Relaxed structures: Pnma Sb2S3(100) on F-43m CdTe(110)

2 cells of Sb2S3(100) on 3 of CdTe(110), with [010] along [1-1-2]; the film is strained by +4.1% and +0.8% in the plane and −1.9% along its normal. The learned potential PET-MAD placed the film on the substrate, for up to three pairs of terminations. DFT then relaxed up to 6 Å on each side of the interface, with the rest of the substrate held and the rest of the film rigid, and the same atoms of each slab alone.

The interface (30 Cd, 48 S, 32 Sb and 30 Te atoms), relaxed in r2SCAN+rVV10:
140
Lattice="4.6152 6.5269 0 -9.2304 6.5269 0 0 0 60.48" pbc="T T F"
Te -4.618 5.041 7.852
Te -0.002 5.041 7.852
Te -4.618 11.568 7.852
Cd -2.311 3.733 8.658
Cd 2.304 3.733 8.658
Cd -2.311 10.26 8.658
Cd -4.616 6.459 10.272
Cd -0.001 6.459 10.272
Cd -4.616 12.986 10.272
Te -6.926 8.105 10.4
Te -2.31 8.105 10.4
Te 2.305 8.106 10.4
Cd -2.308 3.264 12.662
Cd 2.308 3.264 12.662
Te -4.615 4.895 12.662
Te 0 4.895 12.662
Cd -2.308 9.79 12.662
Te -4.615 11.422 12.662
Cd 0 0 14.97
Te -2.308 1.632 14.97
Cd -4.615 6.527 14.97
Cd 0 6.527 14.97
Te -6.923 8.159 14.97
Te -2.308 8.159 14.97
Cd -2.308 3.264 17.278
Cd 2.308 3.264 17.278
Te -4.615 4.895 17.278
Te 0 4.895 17.278
Cd -2.308 9.79 17.278
Te -4.615 11.422 17.278
Cd 0 0 19.585
Te -2.308 1.632 19.585
Cd -4.615 6.527 19.585
Cd 0 6.527 19.585
Te -6.923 8.159 19.585
Te -2.308 8.159 19.585
Cd -2.308 3.264 21.893
Cd 2.308 3.263 21.893
Te -4.615 4.895 21.893
Te 0 4.895 21.893
Cd -2.308 9.79 21.893
Te -4.615 11.422 21.893
Cd 0 0 24.2
Te -2.308 1.632 24.2
Cd -4.615 6.527 24.2
Cd 0 6.527 24.2
Te -6.923 8.159 24.2
Te -2.308 8.159 24.2
Te 0.03 4.754 26.428
Cd -2.28 9.867 26.418
Te -4.592 4.937 26.541
Te -4.642 11.403 26.472
Cd -2.351 3.218 26.567
Cd -6.868 9.629 26.659
Cd -0.109 6.944 28.095
Cd 0.12 0.416 28.304
Cd -4.609 6.77 28.676
Te -2.349 8.377 28.725
Te 2.286 8.146 28.909
Te -6.896 8.331 29.154
S -3.231 5.837 31.017
S -0.483 9.387 31.305
Sb -2.773 3.44 31.847
Sb -0.339 6.885 31.838
S -6.708 5.854 31.907
S -4 9.195 32.089
S 1.959 7.171 32.87
S 0.054 4.018 33.001
Sb -3.981 6.93 33.128
Sb -8.331 7.222 33.337
Sb -2.207 10.366 33.343
Sb 2.537 4.188 33.714
S -1.522 7.143 33.971
S -3.373 3.929 34.226
S -6.622 8.407 34.72
S -3.978 11.774 34.758
Sb -1.08 4.241 35.212
Sb 1.501 7.599 35.29
S -0.764 1.74 35.695
S 1.893 5.141 35.887
S -4.155 6.89 36.81
S -1.847 10.153 36.81
Sb -6.729 6.219 37.425
Sb -4.421 9.483 37.425
S -3.029 3.651 37.748
S -0.721 6.914 37.748
S -6.979 8.894 38.499
S -4.671 12.157 38.499
Sb -2.876 5.996 38.789
Sb -0.568 9.26 38.789
Sb -0.797 2.046 39.409
Sb 1.511 5.31 39.409
S -5.921 5.675 39.681
S -3.613 8.939 39.681
S -0.628 4.375 40.469
S 1.679 7.639 40.469
Sb -6.17 8.371 40.764
Sb -3.863 11.635 40.764
S 0.48 1.157 41.394
S 2.788 4.421 41.394
S -2.968 6.038 42.438
S -0.66 9.301 42.438
Sb -2.694 3.457 43.068
Sb -0.387 6.721 43.068
S -6.393 6.009 43.37
S -4.086 9.272 43.37
S -0.135 4.037 44.138
S 2.173 7.301 44.138
Sb -4.24 6.932 44.421
Sb -1.933 10.196 44.421
Sb 0.603 1.09 45.042
Sb 2.911 4.353 45.042
S -3.503 3.989 45.327
S -1.195 7.252 45.327
S -6.482 8.548 46.085
S -4.175 11.811 46.085
Sb -0.925 4.584 46.397
Sb 1.383 7.848 46.397
S -0.672 1.981 47.026
S 1.635 5.245 47.026
S -4.072 6.846 48.051
S -1.764 10.109 48.051
Sb -6.641 6.222 48.683
Sb -4.334 9.486 48.683
S -2.984 3.622 49.071
S -0.677 6.885 49.071
S -6.897 8.844 49.705
S -4.589 12.108 49.705
Sb -2.881 6 50.075
Sb -0.573 9.264 50.075
Sb -0.892 2.148 50.723
Sb 1.416 5.411 50.723
S -5.833 5.641 50.923
S -3.525 8.904 50.923
S -0.617 4.403 51.869
S 1.691 7.666 51.869
Sb -6.201 8.368 51.981
Sb -3.893 11.631 51.981
S 0.544 1.139 52.621
S 2.852 4.402 52.621

The strained slab of Pnma Sb2S3(100) alone (48 S and 32 Sb atoms), relaxed in r2SCAN+rVV10:
80
Lattice="4.6152 6.5269 0 -9.2304 6.5269 0 0 0 35.84" pbc="T T F"
S -3.143 5.935 7.136
S -0.542 9.354 7.273
Sb -2.839 3.529 7.813
S -6.634 5.95 8.036
Sb -0.332 6.846 7.974
S -3.965 9.212 8.12
S 1.993 7.174 8.99
S 0.062 4.014 9.076
Sb -3.943 6.976 9.23
Sb -2.177 10.395 9.367
Sb -8.31 7.247 9.496
Sb 2.563 4.226 9.83
S -1.458 7.192 10.107
S -3.359 3.922 10.191
S -6.593 8.443 10.856
S -3.971 11.752 10.851
Sb -1.07 4.252 11.265
Sb 1.509 7.619 11.38
S -0.744 1.759 11.803
S 1.854 5.154 11.989
S -4.169 6.879 12.908
S -1.861 10.143 12.908
Sb -6.743 6.209 13.524
Sb -4.435 9.472 13.524
S -3.043 3.64 13.847
S -0.735 6.903 13.847
S -6.993 8.883 14.598
S -4.685 12.147 14.598
Sb -2.89 5.986 14.887
Sb -0.583 9.249 14.887
Sb -0.811 2.036 15.508
Sb 1.497 5.299 15.508
S -5.935 5.665 15.779
S -3.627 8.928 15.779
S -0.642 4.364 16.568
S 1.665 7.628 16.568
Sb -6.184 8.361 16.862
Sb -3.877 11.624 16.862
S 0.466 1.147 17.492
S 2.774 4.41 17.492
S -2.982 6.027 18.536
S -0.674 9.291 18.536
Sb -2.708 3.447 19.166
Sb -0.401 6.71 19.166
S -6.407 5.998 19.469
S -4.1 9.262 19.469
S -0.149 4.027 20.236
S 2.159 7.29 20.236
Sb -4.254 6.921 20.519
Sb -1.947 10.185 20.519
Sb 0.589 1.079 21.14
Sb 2.897 4.343 21.14
S -3.517 3.978 21.425
S -1.209 7.241 21.425
S -6.496 8.537 22.184
S -4.189 11.801 22.184
Sb -0.939 4.574 22.495
Sb 1.369 7.837 22.495
S -0.687 1.97 23.124
S 1.621 5.234 23.124
S -4.086 6.835 24.149
S -1.778 10.098 24.149
Sb -6.655 6.212 24.781
Sb -4.348 9.475 24.781
S -2.998 3.611 25.169
S -0.691 6.875 25.169
S -6.911 8.834 25.804
S -4.603 12.097 25.804
Sb -2.895 5.99 26.173
Sb -0.587 9.253 26.173
Sb -0.906 2.137 26.821
Sb 1.401 5.401 26.821
S -5.847 5.63 27.021
S -3.539 8.893 27.021
S -0.631 4.392 27.968
S 1.677 7.656 27.968
Sb -6.215 8.357 28.079
Sb -3.907 11.621 28.079
S 0.53 1.128 28.72
S 2.837 4.391 28.72
